Relaxed structures: I41/amd Sn(100) on Fm-3m TbTe(100)

6 cells of Sn(100) on 6 of TbTe(100), with [001] along [01-3]; the film is strained by +3.7% and −2.1% in the plane and −0.5% along its normal. The learned potential PET-MAD placed the film on the substrate, for up to three pairs of terminations. DFT then relaxed up to 6 Å on each side of the interface, with the rest of the substrate held and the rest of the film rigid, and the same atoms of each slab alone.

The interface (Sn48Tb24Te24), relaxed in r2SCAN+rVV10:
96
Lattice="4.3454 8.6907 0 -8.6907 8.6907 0 0 0 35.84" pbc="T T F"
Te 0.015 4.304 7.027
Te -4.33 8.649 7.027
Te 0.015 8.649 7.027
Te -4.33 12.995 7.027
Te 0.015 12.995 7.027
Te -4.33 17.34 7.027
Tb -2.158 6.477 7.655
Tb 2.187 6.477 7.655
Tb -6.503 10.823 7.655
Tb -2.158 10.823 7.655
Tb 2.187 10.823 7.655
Tb -2.158 15.168 7.655
Tb 0.017 4.3 10.136
Tb -4.329 8.646 10.136
Tb 0.017 8.646 10.136
Tb -4.329 12.991 10.136
Tb 0.017 12.991 10.136
Tb -4.328 17.336 10.136
Te -2.155 6.476 10.592
Te 2.191 6.476 10.592
Te -6.5 10.821 10.592
Te -2.155 10.821 10.592
Te 2.191 10.821 10.592
Te -2.155 15.166 10.592
Te 0.02 4.303 13.476
Te -4.325 8.649 13.48
Te 0.017 8.652 13.477
Te -4.327 13 13.485
Te 0.019 12.995 13.489
Te -4.326 17.342 13.488
Tb -2.151 6.478 13.631
Tb 2.189 6.479 13.636
Tb -6.497 10.825 13.629
Tb -2.156 10.823 13.625
Tb 2.193 10.822 13.628
Tb -2.154 15.17 13.623
Te -2.135 6.421 16.648
Te -6.489 6.502 16.638
Te -6.452 10.828 16.647
Te -2.189 10.836 16.64
Te 2.182 10.796 16.644
Te 2.163 6.521 16.659
Tb -8.65 8.694 17.606
Tb 0.008 12.956 17.599
Tb 0.063 4.257 17.707
Tb -4.275 8.626 17.654
Tb -0.053 8.635 17.68
Tb -4.355 13.081 17.655
Sn -2.099 4.029 20.042
Sn -4.167 6.274 20.019
Sn -2.194 8.595 20.03
Sn -4.309 10.88 20.016
Sn -0.211 10.914 20.032
Sn -2.269 13.209 20.015
Sn 0.227 2.026 20.072
Sn -0.042 6.416 20.065
Sn -6.324 8.514 20.051
Sn 2.041 8.79 20.078
Sn -6.439 13.081 20.064
Sn -4.418 15.415 20.054
Sn 0.805 1.878 22.945
Sn -1.897 3.318 22.922
Sn -3.98 5.53 22.883
Sn -2.478 8.24 22.883
Sn -5.602 8.514 22.888
Sn 1.34 8.831 22.939
Sn -0.83 10.976 22.885
Sn -4.001 11.242 22.88
Sn -6.271 13.332 22.949
Sn -2.531 13.964 22.884
Sn -4.635 16.121 22.944
Sn -0.245 6.066 22.953
Sn -0.705 4.982 25.836
Sn -3.619 5.769 25.841
Sn -5.775 7.879 25.836
Sn 0.743 7.879 25.836
Sn -2.17 8.666 25.841
Sn -4.326 10.775 25.836
Sn 2.192 10.775 25.836
Sn -7.24 11.562 25.841
Sn -0.721 11.562 25.841
Sn -2.878 13.672 25.836
Sn -5.791 14.459 25.841
Sn -4.343 17.356 25.841
Sn -1.85 2.828 28.709
Sn -3.951 5.017 28.712
Sn -0.402 5.725 28.709
Sn -2.502 7.914 28.712
Sn -5.471 8.622 28.709
Sn 1.047 8.622 28.709
Sn -7.572 10.811 28.712
Sn -1.054 10.811 28.712
Sn -4.023 11.519 28.709
Sn -6.123 13.708 28.712
Sn -2.575 14.416 28.709
Sn -4.675 16.605 28.712

The strained slab of I41/amd Sn(100) alone (Sn48), relaxed in r2SCAN+rVV10:
48
Lattice="4.3454 8.6907 0 -8.6907 8.6907 0 0 0 22.4" pbc="T T F"
Sn -0.979 4.566 7.093
Sn -3.335 6.304 7.104
Sn -6.058 7.441 7.111
Sn 0.468 7.464 7.093
Sn -8.405 9.192 7.103
Sn -1.888 9.201 7.105
Sn -4.61 10.339 7.111
Sn 1.917 10.36 7.093
Sn -6.957 12.089 7.103
Sn -0.44 12.098 7.104
Sn -3.163 13.236 7.111
Sn -5.51 14.986 7.103
Sn -1.789 2.951 9.752
Sn -3.994 4.985 9.751
Sn -0.341 5.848 9.752
Sn -2.546 7.882 9.751
Sn -5.412 8.742 9.762
Sn 1.107 8.745 9.752
Sn -7.622 10.771 9.751
Sn -1.098 10.779 9.751
Sn -3.964 11.639 9.762
Sn -6.174 13.668 9.751
Sn -2.515 14.536 9.762
Sn -4.725 16.565 9.751
Sn -0.001 0.005 12.681
Sn 1.447 2.902 12.681
Sn -0.709 5.012 12.676
Sn -3.623 5.799 12.681
Sn 2.896 5.799 12.681
Sn -5.779 7.908 12.676
Sn 0.739 7.908 12.676
Sn -2.174 8.695 12.681
Sn -4.331 10.805 12.676
Sn 2.188 10.805 12.676
Sn -0.726 11.592 12.681
Sn -2.882 13.702 12.676
Sn -1.855 2.858 15.549
Sn -0.406 5.755 15.549
Sn -5.476 8.652 15.549
Sn 1.042 8.652 15.549
Sn -4.027 11.549 15.549
Sn -2.579 14.446 15.549
Sn -3.955 5.047 15.551
Sn -2.506 7.944 15.551
Sn -7.576 10.841 15.551
Sn -1.058 10.841 15.551
Sn -6.127 13.738 15.551
Sn -4.679 16.635 15.551
